Relaxed structures from a DFT study of CH3C(CH)C(CH3)CHO adsorbed on Ru(10-15)

They can include metastable forms and reference structures, such as a clean host or a free molecule. Learned potentials proposed many of the starting structures, and made any amorphous part.

A slab (C6H8ORu80), relaxed in rev-vdW-DF2 with the first 40 atoms held:
95
Lattice="12.5651 0 0 -1.1695 10.7792 0 0 0 25" pbc="T T F"
Ru 6.883 0.747 6
Ru 6.591 3.442 6
Ru 6.299 6.136 6
Ru 6.006 8.831 6
Ru 0.308 0.034 6.134
Ru 0.016 2.728 6.134
Ru -0.276 5.423 6.134
Ru -0.569 8.118 6.134
Ru 4.544 1.856 6.803
Ru 4.252 4.551 6.803
Ru 3.96 7.246 6.803
Ru 3.667 9.941 6.803
Ru 10.535 1.143 6.937
Ru 10.242 3.838 6.937
Ru 9.95 6.533 6.937
Ru 9.657 9.227 6.937
Ru 2.498 0.271 7.607
Ru 2.205 2.966 7.607
Ru 1.913 5.661 7.607
Ru 1.621 8.355 7.607
Ru 8.196 2.252 7.741
Ru 7.903 4.947 7.741
Ru 7.611 7.642 7.741
Ru 7.318 10.337 7.741
Ru 0.159 1.381 8.411
Ru -0.134 4.075 8.411
Ru -0.426 6.77 8.411
Ru -0.718 9.465 8.411
Ru 6.149 0.667 8.544
Ru 5.857 3.362 8.544
Ru 5.564 6.057 8.544
Ru 5.272 8.752 8.544
Ru 10.385 2.49 9.214
Ru 10.092 5.185 9.214
Ru 9.8 7.88 9.214
Ru 9.508 10.574 9.214
Ru 3.81 1.777 9.348
Ru 3.518 4.471 9.348
Ru 3.225 7.166 9.348
Ru 2.933 9.861 9.348
Ru 8.351 0.905 10.007
Ru 8.057 3.602 10.003
Ru 7.756 6.296 10.018
Ru 7.471 8.995 10.019
Ru 1.77 0.193 10.11
Ru 1.472 2.885 10.109
Ru 1.184 5.582 10.113
Ru 0.89 8.278 10.112
Ru 6.007 2.018 10.793
Ru 5.706 4.699 10.799
Ru 5.407 7.402 10.791
Ru 5.134 10.102 10.791
Ru 11.97 1.298 10.932
Ru 11.682 3.993 10.931
Ru 11.385 6.689 10.934
Ru 11.094 9.386 10.931
Ru 3.622 3.123 11.644
Ru 3.333 5.828 11.614
Ru 3.925 0.435 11.659
Ru 9.626 2.409 11.748
Ru 9.342 5.104 11.729
Ru 9.06 7.797 11.719
Ru 3.032 8.501 11.659
Ru 8.755 10.497 11.741
Ru 1.58 1.532 12.324
Ru 1.287 4.229 12.319
Ru 0.991 6.92 12.319
Ru 0.7 9.621 12.325
Ru 7.56 0.833 12.46
Ru 7.288 3.486 12.457
Ru 7.036 6.192 12.539
Ru 6.662 8.905 12.5
Ru 11.884 2.655 13.078
Ru 11.593 5.347 13.08
Ru 11.308 8.043 13.079
Ru 11.011 10.737 13.079
Ru 5.324 1.946 13.221
Ru 4.383 10.074 13.217
Ru 4.978 4.563 13.265
Ru 4.708 7.439 13.3
C 7.305 7.166 14.54
O 6.375 8.173 14.508
C 4.537 5.988 14.713
H 8.331 7.527 14.697
C 7.034 5.813 14.905
H 9.159 5.413 14.982
H 8.157 3.955 15.122
C 5.686 5.34 15.25
H 3.556 5.864 15.193
C 8.221 5.02 15.402
H 6.184 3.513 16.334
C 5.543 4.402 16.431
H 4.504 4.063 16.528
H 8.28 5.078 16.503
H 5.827 4.916 17.367

A slab (C6H8ORu80), relaxed in rev-vdW-DF2 with the first 40 atoms held:
95
Lattice="12.5651 0 0 -1.1695 10.7792 0 0 0 25" pbc="T T F"
Ru 6.883 0.747 6
Ru 6.591 3.442 6
Ru 6.299 6.136 6
Ru 6.006 8.831 6
Ru 0.308 0.034 6.134
Ru 0.016 2.728 6.134
Ru -0.276 5.423 6.134
Ru -0.569 8.118 6.134
Ru 4.544 1.856 6.803
Ru 4.252 4.551 6.803
Ru 3.96 7.246 6.803
Ru 3.667 9.941 6.803
Ru 10.535 1.143 6.937
Ru 10.242 3.838 6.937
Ru 9.95 6.533 6.937
Ru 9.657 9.227 6.937
Ru 2.498 0.271 7.607
Ru 2.205 2.966 7.607
Ru 1.913 5.661 7.607
Ru 1.621 8.355 7.607
Ru 8.196 2.252 7.741
Ru 7.903 4.947 7.741
Ru 7.611 7.642 7.741
Ru 7.318 10.337 7.741
Ru 0.159 1.381 8.411
Ru -0.134 4.075 8.411
Ru -0.426 6.77 8.411
Ru -0.718 9.465 8.411
Ru 6.149 0.667 8.544
Ru 5.857 3.362 8.544
Ru 5.564 6.057 8.544
Ru 5.272 8.752 8.544
Ru 10.385 2.49 9.214
Ru 10.092 5.185 9.214
Ru 9.8 7.88 9.214
Ru 9.508 10.574 9.214
Ru 3.81 1.777 9.348
Ru 3.518 4.471 9.348
Ru 3.225 7.166 9.348
Ru 2.933 9.861 9.348
Ru 8.347 0.906 10.006
Ru 8.056 3.599 10.001
Ru 7.756 6.295 10.011
Ru 7.468 8.984 10.006
Ru 1.769 0.193 10.11
Ru 1.472 2.883 10.108
Ru 1.172 5.579 10.107
Ru 0.889 8.277 10.108
Ru 6.013 2.007 10.787
Ru 5.703 4.707 10.801
Ru 5.423 7.405 10.789
Ru 5.125 10.098 10.797
Ru 11.974 1.298 10.929
Ru 11.682 3.995 10.93
Ru 11.382 6.69 10.934
Ru 11.096 9.384 10.93
Ru 3.627 3.137 11.645
Ru 3.308 5.826 11.579
Ru 3.923 0.413 11.651
Ru 9.63 2.405 11.739
Ru 9.351 5.1 11.703
Ru 9.047 7.804 11.733
Ru 3.046 8.524 11.652
Ru 8.749 10.488 11.745
Ru 1.586 1.538 12.321
Ru 1.291 4.232 12.317
Ru 0.987 6.93 12.321
Ru 0.701 9.62 12.324
Ru 7.583 0.784 12.456
Ru 7.288 3.499 12.518
Ru 6.67 8.912 12.464
Ru 7.04 6.21 12.568
Ru 11.882 2.652 13.078
Ru 11.607 5.339 13.081
Ru 11.305 8.057 13.076
Ru 11.01 10.741 13.078
Ru 5.279 1.889 13.234
Ru 4.657 7.301 13.216
Ru 4.45 10.021 13.225
Ru 4.993 4.601 13.308
C 6.276 3.476 14.418
C 7.705 5.526 14.723
H 9.88 5.596 14.717
C 7.528 4.058 14.771
C 6.619 6.458 14.791
O 5.29 6.149 14.857
H 6.076 2.482 14.974
H 9.092 7.157 15.046
H 9.555 3.398 15.192
C 9.016 6.075 15.229
H 6.856 7.45 15.196
H 8.302 2.182 15.496
C 8.53 3.254 15.567
H 9.131 5.886 16.311
H 8.512 3.554 16.63

A slab (C6H8ORu80), relaxed in rev-vdW-DF2 with the first 40 atoms held:
95
Lattice="12.5651 0 0 -1.1695 10.7792 0 0 0 25" pbc="T T F"
Ru 6.883 0.747 6
Ru 6.591 3.442 6
Ru 6.299 6.136 6
Ru 6.006 8.831 6
Ru 0.308 0.034 6.134
Ru 0.016 2.728 6.134
Ru -0.276 5.423 6.134
Ru -0.569 8.118 6.134
Ru 4.544 1.856 6.803
Ru 4.252 4.551 6.803
Ru 3.96 7.246 6.803
Ru 3.667 9.941 6.803
Ru 10.535 1.143 6.937
Ru 10.242 3.838 6.937
Ru 9.95 6.533 6.937
Ru 9.657 9.227 6.937
Ru 2.498 0.271 7.607
Ru 2.205 2.966 7.607
Ru 1.913 5.661 7.607
Ru 1.621 8.355 7.607
Ru 8.196 2.252 7.741
Ru 7.903 4.947 7.741
Ru 7.611 7.642 7.741
Ru 7.318 10.337 7.741
Ru 0.159 1.381 8.411
Ru -0.134 4.075 8.411
Ru -0.426 6.77 8.411
Ru -0.718 9.465 8.411
Ru 6.149 0.667 8.544
Ru 5.857 3.362 8.544
Ru 5.564 6.057 8.544
Ru 5.272 8.752 8.544
Ru 10.385 2.49 9.214
Ru 10.092 5.185 9.214
Ru 9.8 7.88 9.214
Ru 9.508 10.574 9.214
Ru 3.81 1.777 9.348
Ru 3.518 4.471 9.348
Ru 3.225 7.166 9.348
Ru 2.933 9.861 9.348
Ru 8.346 0.909 10.007
Ru 8.056 3.599 10.011
Ru 7.764 6.293 10.008
Ru 7.473 8.991 10.008
Ru 1.766 0.192 10.117
Ru 1.476 2.885 10.118
Ru 1.181 5.582 10.119
Ru 0.889 8.268 10.117
Ru 6.008 2.017 10.794
Ru 5.708 4.708 10.796
Ru 5.421 7.402 10.793
Ru 5.126 10.099 10.793
Ru 11.966 1.293 10.929
Ru 11.678 4.004 10.948
Ru 11.102 9.375 10.946
Ru 11.397 6.698 10.961
Ru 3.926 0.425 11.648
Ru 3.64 3.12 11.639
Ru 3.342 5.811 11.646
Ru 3.059 8.511 11.642
Ru 9.637 2.404 11.737
Ru 9.342 5.101 11.709
Ru 9.039 7.793 11.716
Ru 8.756 10.494 11.721
Ru 1.57 1.539 12.331
Ru 1.274 4.227 12.331
Ru 1.043 6.901 12.327
Ru 0.746 9.628 12.305
Ru 7.551 0.818 12.47
Ru 7.258 3.513 12.474
Ru 6.963 6.212 12.47
Ru 6.674 8.902 12.47
Ru 11.878 2.623 13.084
Ru 11.624 5.341 13.12
Ru 11.037 10.708 13.11
Ru 5.323 1.938 13.228
Ru 5.033 4.636 13.232
Ru 4.741 7.331 13.229
Ru 4.447 10.028 13.232
Ru 11.335 8.074 13.26
C 10.428 9.488 14.613
H 9.397 9.293 14.93
O 10.999 5.38 14.991
C 10.764 6.7 15.033
H 9.707 6.992 15.107
C -0.955 9.011 15.307
C -0.748 7.604 15.439
H 1.107 9.734 15.445
H 1.419 7.495 15.478
H 1.025 0.215 15.598
C 0.101 9.952 15.839
H 0.584 5.971 15.88
C 0.544 7.061 15.985
H 0.149 9.851 16.939
H 0.624 7.312 17.057

A slab (C6H8ORu80), relaxed in rev-vdW-DF2 with the first 40 atoms held:
95
Lattice="12.5651 0 0 -1.1695 10.7792 0 0 0 25" pbc="T T F"
Ru 6.883 0.747 6
Ru 6.591 3.442 6
Ru 6.299 6.136 6
Ru 6.006 8.831 6
Ru 0.308 0.034 6.134
Ru 0.016 2.728 6.134
Ru -0.276 5.423 6.134
Ru -0.569 8.118 6.134
Ru 4.544 1.856 6.803
Ru 4.252 4.551 6.803
Ru 3.96 7.246 6.803
Ru 3.667 9.941 6.803
Ru 10.535 1.143 6.937
Ru 10.242 3.838 6.937
Ru 9.95 6.533 6.937
Ru 9.657 9.227 6.937
Ru 2.498 0.271 7.607
Ru 2.205 2.966 7.607
Ru 1.913 5.661 7.607
Ru 1.621 8.355 7.607
Ru 8.196 2.252 7.741
Ru 7.903 4.947 7.741
Ru 7.611 7.642 7.741
Ru 7.318 10.337 7.741
Ru 0.159 1.381 8.411
Ru -0.134 4.075 8.411
Ru -0.426 6.77 8.411
Ru -0.718 9.465 8.411
Ru 6.149 0.667 8.544
Ru 5.857 3.362 8.544
Ru 5.564 6.057 8.544
Ru 5.272 8.752 8.544
Ru 10.385 2.49 9.214
Ru 10.092 5.185 9.214
Ru 9.8 7.88 9.214
Ru 9.508 10.574 9.214
Ru 3.81 1.777 9.348
Ru 3.518 4.471 9.348
Ru 3.225 7.166 9.348
Ru 2.933 9.861 9.348
Ru 8.348 0.905 10.007
Ru 8.057 3.6 10.007
Ru 7.754 6.295 9.992
Ru 7.472 8.991 10.011
Ru 1.772 0.192 10.116
Ru 1.476 2.889 10.117
Ru 1.186 5.583 10.128
Ru 0.892 8.282 10.123
Ru 6.008 2.016 10.792
Ru 5.715 4.707 10.791
Ru 5.417 7.405 10.794
Ru 5.129 10.099 10.793
Ru 11.964 1.295 10.939
Ru 11.678 3.997 10.933
Ru 11.371 6.706 10.939
Ru 11.097 9.376 10.936
Ru 3.926 0.427 11.643
Ru 3.635 3.116 11.644
Ru 3.349 5.812 11.644
Ru 3.049 8.509 11.645
Ru 9.629 2.405 11.737
Ru 9.331 5.099 11.725
Ru 9.047 7.804 11.707
Ru 8.754 10.492 11.732
Ru 1.564 1.529 12.327
Ru 1.313 4.193 12.316
Ru 1.035 6.918 12.337
Ru 0.717 9.663 12.316
Ru 7.551 0.82 12.471
Ru 7.258 3.512 12.472
Ru 6.962 6.202 12.464
Ru 6.669 8.906 12.47
Ru 11.894 2.635 13.083
Ru 11.009 10.741 13.089
Ru 5.322 1.938 13.228
Ru 5.033 4.636 13.226
Ru 11.576 5.283 13.157
Ru 4.743 7.33 13.23
Ru 11.311 8.067 13.204
Ru 4.443 10.022 13.227
C 0.009 6.89 14.297
H 1.12 7.15 14.38
O 9.907 7.688 14.679
C 9.765 6.47 15.042
C -0.374 5.839 15.188
C 10.782 5.49 15.274
H 8.728 6.164 15.273
H 1.66 5.28 15.627
H 10.938 3.36 15.698
H 9.293 4.011 15.766
C 10.343 4.238 15.999
C 0.652 5.148 16.048
H 0.461 4.071 16.137
H 10.443 4.35 17.092
H 0.64 5.578 17.064
